Relaxed structures: amorphous Fe64B18Co18

A learned potential made each cell by melting and quenching, and DFT then relaxed it at 0 K.

A cell of the glass, with its volume free (18 B, 18 Co and 64 Fe atoms), relaxed in r2SCAN:
100
Lattice="10.1791 0 0 0 10.1791 0 0 0 10.1791" pbc="T T T"
Fe 1.889 0.348 0.136
Fe 9.639 3.163 0.192
Fe 10.124 9.308 0.235
Fe 3.521 4.089 0.382
B 5.929 4.291 0.512
B 3.758 9.64 0.526
Fe 5.676 0.585 0.598
Fe 8.338 7.858 0.6
B 10.112 1.184 0.759
Fe 9.075 5.596 0.808
Co 1.408 4.97 0.999
Fe 3.66 6.977 1.12
B 6.729 9.03 1.199
Co 6.406 6.739 1.297
Fe 1.522 2.537 1.446
Fe 1.168 7.401 1.41
Fe 8.288 0.177 1.549
Fe 5.409 2.686 1.69
Fe 7.496 4.088 1.76
B 7.235 1.866 1.922
B 9.965 4.1 1.993
Fe 3.544 1.049 2.052
Co 4.847 5.19 2.101
Fe 4.899 8.909 2.178
Fe 0.704 0.271 2.429
Fe 9.286 2.216 2.468
B 8.223 6.553 2.482
Fe 2.472 8.832 2.613
Fe 10.168 6.063 2.821
Fe 3.269 3.677 2.878
Co 9.505 8.496 2.885
Fe 7.163 8.272 3.134
Fe 6.197 0.506 3.23
Fe 2.53 6.084 3.328
B 5.536 3.811 3.401
Co 1.039 3.937 3.592
Fe 6.642 5.625 3.611
B 0.918 7.642 3.736
Fe 8.844 4.448 3.769
Co 4.564 7.206 3.795
Co 7.147 2.703 3.858
Fe 8.712 0.309 4.042
Fe 1.908 1.743 3.983
Co 4.578 2.165 4.07
Fe 3.698 10.001 4.182
B 5.533 8.993 4.341
Fe 8.45 6.707 4.694
Co 0.822 10.008 4.805
Fe 4.69 4.952 4.878
Fe 9.555 2.458 5.1
Fe 0.744 5.923 5.113
Fe 2.261 8.013 5.154
Fe 2.748 3.671 5.421
Co 7.305 9.183 5.353
B 3.39 1.65 5.55
Fe 7.424 4.276 5.831
B 9.505 4.5 5.786
Fe 6.213 6.787 5.819
Fe 9.873 8.212 5.754
Fe 5.198 0.472 5.931
Fe 7.363 1.61 6.008
Fe 4.451 8.402 6.064
Fe 5.283 2.962 6.261
Co 3.194 6.152 6.275
Fe 2.635 10.114 6.378
Fe 9.275 0.364 6.64
Fe 1.253 1.897 6.625
B 7.874 7.679 6.583
Fe 1.144 4.444 6.925
Co 8.922 5.998 7.091
Co 1.085 6.965 7.33
B 2.753 8.162 7.342
Fe 5.841 5.098 7.425
Co 3.602 1.943 7.497
Fe 9.157 3.125 7.527
Fe 6.333 9.007 7.497
B 7.004 3 7.738
Co 3.633 4.317 7.766
Fe 1.042 9.362 7.921
Co 4.435 7.154 8.048
B 7.981 1.421 8.072
Fe 5.882 1.114 8.193
Fe 8.96 8.409 8.169
B 2.064 0.983 8.384
Fe 3.929 9.761 8.448
Co 6.909 6.991 8.503
Fe 9.923 1.112 8.898
Fe 0.002 4.917 8.898
Fe 1.685 3.074 8.988
Fe 5.325 3.243 9.032
Fe 2.453 5.806 9.053
B 8.67 6.428 9.135
Fe 7.536 4.645 9.233
Fe 7.59 9.887 9.42
Fe 0.309 7.147 9.496
Fe 2.462 8.25 9.59
Co 5.031 5.726 9.688
Fe 3.683 1.713 9.837
Fe 5.409 8.4 9.873
Fe 7.467 2.315 9.959

A cell of the glass, with its volume free (18 B, 18 Co and 64 Fe atoms), relaxed in r2SCAN:
100
Lattice="10.1745 0 0 0 10.1745 0 0 0 10.1745" pbc="T T T"
B 6.565 1.866 0.11
B 2.292 2.64 0.145
Fe 6.212 10.001 0.169
Fe 4.362 2.074 0.42
Fe 7.329 5.829 0.46
Fe 8.278 8.555 0.532
Fe 0.776 8.413 0.565
Fe 1.958 0.608 0.695
Co 3.347 8.246 0.764
Co 0.156 2.55 0.872
Co 7.779 3.27 0.862
Fe 5.382 4.123 1.242
Fe 2.99 4.431 1.158
Fe 9.423 4.865 1.231
Fe 8.278 0.853 1.337
B 9.376 6.96 1.274
Fe 5.768 7.784 1.255
Fe 1.177 6.239 1.677
Fe 4.175 0.231 1.902
B 0.943 4.042 2.13
B 5.969 5.943 2.139
Fe 6.325 1.888 2.248
Co 2.444 2.39 2.242
Fe 3.838 6.463 2.267
Co 1.92 8.979 2.549
B 4.41 2.499 2.626
Fe 9.514 8.717 2.577
Fe 6.739 9.4 2.603
Fe 0.362 0.735 2.652
Fe 7.912 6.863 2.71
Fe 9.093 2.779 2.846
Fe 7.346 4.483 2.889
Fe 2.414 4.839 3.426
Co 4.186 8.605 3.367
Co 4.925 4.639 3.452
Fe 9.896 5.1 3.659
Fe 1.459 7.055 3.904
Fe 5.145 0.667 4.008
Fe 8.096 0.798 4.014
Co 5.858 6.983 4.008
Fe 2.537 0.672 4.072
Fe 1.071 2.953 4.077
Fe 3.615 2.958 4.545
Co 8.074 8.562 4.453
Fe 6.333 2.871 4.642
B 2.516 8.696 4.647
B 5.957 8.92 4.555
Fe 0.35 9.251 4.733
Co 3.547 6.555 4.911
Co 8.601 3.396 4.986
Fe 7.456 5.586 5.111
Co 10.103 1.313 5.151
Fe 9.632 6.901 5.196
Fe 1.578 4.932 5.626
Co 5.053 4.98 5.723
Fe 4.3 8.805 5.818
Fe 6.533 0.179 5.92
B 9.47 5.002 5.862
B 8.623 9.923 6.01
Co 4.221 1.073 6.2
Fe 1.881 2.253 6.258
Fe 1.782 7.552 6.335
Fe 2.028 9.979 6.32
Fe 7.184 8.086 6.415
B 5.938 2.157 6.466
Fe 8.04 1.778 6.653
Fe 4.109 3.305 6.931
Fe 6.928 3.991 7.014
Fe 9.957 3.355 7.054
Fe 9.621 8.26 7.103
Fe 5.427 6.794 7.185
Fe 8.292 6.105 7.342
Fe 10.067 0.561 7.382
Fe 3.182 5.642 7.429
B 1.904 3.84 7.645
Fe 0.528 5.715 7.562
B 3.573 9.941 7.608
Fe 5.525 9.323 7.86
B 5.123 4.893 7.955
Co 3.36 7.934 8.183
Fe 7.916 9.885 8.217
Fe 5.747 1.469 8.343
Fe 2.987 1.655 8.378
B 1 7.615 8.455
B 6.67 5.553 8.581
Fe 1.644 9.569 8.669
Fe 0.791 2.166 8.849
Co 8.339 1.957 9.019
Fe 8.672 4.32 9.023
Fe 7.036 7.621 8.963
B 9.72 8.742 9.029
Fe 3.601 3.943 9.16
Fe 6.148 3.675 9.285
Co 9.65 6.671 9.483
B 5.03 8.174 9.488
Fe 1.086 4.451 9.587
Fe 3.943 10.002 9.612
Fe 2.323 6.465 9.739
Fe 4.855 6.074 9.832
Co 9.867 0.291 9.998

A cell of the glass, with its volume free (18 B, 18 Co and 64 Fe atoms), relaxed in r2SCAN:
100
Lattice="10.1829 0 0 0 10.1829 0 0 0 10.1829" pbc="T T T"
Fe 0.981 0.556 0.02
B 8.546 6.424 0.034
Fe 3.022 3.441 0.145
Fe 5.002 1.101 0.245
Co 6.757 5.324 0.179
Fe 4.999 8.67 0.585
Co 2.872 7.364 0.688
Fe 9.366 2.236 0.882
Fe 0.397 6.466 0.854
B 7.672 3.662 0.97
B 2.644 5.371 1.169
Fe 1.05 8.744 1.241
Fe 7.147 7.679 1.33
Fe 5.513 3.462 1.372
Fe 7.089 1.657 1.569
Co 1.696 2.137 1.611
B 3.719 2.142 1.592
Fe 8.882 10.102 1.619
Fe 3.237 0.033 1.736
Fe 0.881 4.27 1.695
Co 4.854 6.342 1.813
Fe 8.551 5.417 1.925
B 1.014 0.36 2.24
Fe 6.133 9.765 2.342
Fe 3.437 3.977 2.569
Fe 9.297 7.697 2.611
Co 6.442 5.128 2.826
Fe 8.21 3.297 2.947
B 0.093 5.964 2.871
Fe 2.177 6.474 2.906
Fe 4.935 1.517 3.096
Fe 4.311 8.177 3.063
B 7.867 9.045 3.228
Fe 10.163 1.927 3.42
B 1.717 3.306 3.548
Fe 1.991 8.921 3.466
Fe 9.967 9.729 3.746
Fe 2.447 1.318 3.757
Fe 6.555 7.283 3.767
Fe 7.742 1.005 3.886
Fe 0.029 4.371 3.979
Co 4.329 5.833 4.111
Fe 6.021 3.298 4.187
Fe 8.329 5.736 4.349
Fe 0.458 6.985 4.694
Fe 4.268 9.946 4.662
Fe 3.618 3.345 4.819
Fe 6.511 9.44 4.841
Co 2.036 5.083 4.964
Fe 8.604 8.377 5.134
B 1.021 0.697 5.237
Fe 8.458 2.969 5.268
Fe 2.963 7.595 5.29
B 2.404 9.857 5.298
Fe 0.927 2.76 5.514
Co 5.585 1.509 5.64
Fe 6.021 5.24 5.646
Fe 9.301 0.789 5.907
Co 5.258 7.613 6.03
Fe 0.791 8.955 6.084
Co 3.009 1.438 6.244
B 7.948 4.669 6.218
Fe 9.922 5.109 6.334
Co 3.734 5.576 6.425
Fe 7.785 6.723 6.592
B 9.785 7.275 6.59
B 5.41 9.751 6.577
B 6.906 8.697 6.838
Fe 6.698 3.151 7.013
Fe 4.357 3.34 7.019
Co 3.325 9.338 7.104
Fe 7.312 0.683 7.243
Fe 1.575 6.554 7.17
Fe 1.938 3.821 7.354
Fe 0.982 1.035 7.469
Fe 9.309 2.889 7.552
Fe 8.858 8.936 7.592
Co 5.106 1.112 8.029
Co 5.599 5.804 8.039
B 0.172 4.625 8.271
B 3.555 4.836 8.33
Fe 7.875 4.933 8.261
Fe 3.553 7.181 8.436
Fe 5.42 8.854 8.463
Co 0.998 9.02 8.454
Fe 9.783 6.621 8.562
Fe 2.979 1.67 8.75
Co 9.208 0.734 8.885
Fe 7.265 7.478 8.908
Fe 5.217 3.429 9.118
Fe 0.844 2.863 9.347
Fe 7.362 2.471 9.379
Fe 1.739 5.339 9.443
B 1.444 7.381 9.402
Fe 3.068 9.477 9.537
B 5.487 6.918 9.846
Fe 7.139 10.012 9.907
Co 9.314 4.45 10.026
Co 4.229 5.402 10.089
Fe 9.287 8.5 10.059

A cell of the glass, with its volume free (18 B, 18 Co and 64 Fe atoms), relaxed in r2SCAN:
100
Lattice="10.1821 0 0 0 10.1821 0 0 0 10.1821" pbc="T T T"
Co 6.966 7.314 0.024
Fe 0.89 8.621 0.02
Fe 7.381 5.064 0.137
Fe 9.63 0.396 0.151
Fe 4.54 5.899 0.182
Fe 7.891 2.354 0.38
Fe 6.818 10.045 0.395
Co 4.915 8.268 0.533
Fe 0.85 2.603 0.598
Co 4.766 1.27 0.914
B 2.783 1.577 1.08
Fe 3.607 3.563 1.057
Fe 8.717 8.412 1.121
Fe 2.423 6.955 1.249
Fe 3.025 9.485 1.282
Co 9.413 4.572 1.398
B 5.907 2.79 1.479
Co 1.163 0.573 1.83
B 5.644 6.835 1.831
Fe 5.877 4.759 2.08
Co 0.274 6.995 2.142
B 5.037 9.733 2.053
Fe 8.625 0.393 2.228
Fe 1.412 4.775 2.19
B 0.103 9.142 2.192
Fe 7.861 6.366 2.253
Fe 6.713 8.557 2.501
Fe 6.379 1.076 2.726
Fe 7.618 3.269 2.722
Fe 3.724 5.318 2.71
Co 9.955 2.69 2.848
Fe 2.139 2.604 2.891
Fe 4.013 7.927 2.899
Fe 3.452 0.484 3.245
Fe 4.593 2.718 3.203
Fe 1.715 8.767 3.551
Fe 9.435 5.313 3.708
B 7.284 5.061 3.801
Fe 9.198 8.115 3.769
Fe 0.141 0.54 3.908
B 8.447 1.685 3.899
B 0.916 3.966 3.966
Fe 5.733 6.632 3.958
Fe 1.694 6.386 4.136
Fe 5.362 9.382 4.386
Fe 7.764 9.909 4.426
B 2.948 2.035 4.633
B 3.788 6.095 4.601
B 7.13 7.955 4.589
Fe 5.575 4.285 4.657
Co 6.707 2.091 4.885
Fe 2.897 4.178 4.867
Fe 4.698 1.342 5.247
Fe 8.336 3.677 5.197
Fe 3.639 7.989 5.414
Fe 1 2.266 5.47
Fe 2.366 0.124 5.559
Co 0.5 4.561 5.747
Fe 7.46 5.967 5.696
B 1.572 8.022 5.687
Fe 9.84 6.719 5.841
Fe 0.13 9.361 5.814
Fe 8.887 1.114 5.922
Co 4.777 5.738 6.336
Fe 5.952 7.837 6.356
Fe 6.604 0.313 6.538
Fe 8.217 8.563 6.463
Fe 3.203 2.412 6.649
Fe 2.351 6.286 6.56
B 2.118 4.151 6.792
B 7.376 2.264 6.856
B 8.969 4.909 6.859
Fe 4.421 9.821 6.921
Fe 5.41 3.275 7.009
Co 9.442 2.871 7.251
B 2.592 0.824 7.735
Fe 2.264 8.879 7.678
Co 0.236 7.796 7.802
Fe 0.342 0.399 7.863
Fe 0.614 5.317 7.94
Fe 7.428 3.953 8.04
Fe 8.242 6.473 8.099
Fe 3.534 4.709 8.232
Fe 4.265 7.47 8.165
Fe 1.385 2.811 8.252
Co 5.946 5.745 8.311
Fe 8.137 0.876 8.387
Co 6.386 8.926 8.44
Co 5.879 1.481 8.589
Co 2.145 6.746 9.024
Co 8.719 8.777 9
B 9.757 2.04 9.144
Fe 3.508 2.341 9.162
Fe 4.227 10.015 9.213
Fe 9.446 4.063 9.351
Co 1.95 0.518 9.64
Fe 5.539 3.582 9.713
B 3.01 8.404 9.739
Fe 1.775 4.695 10.043
Fe 9.714 6.479 10.085
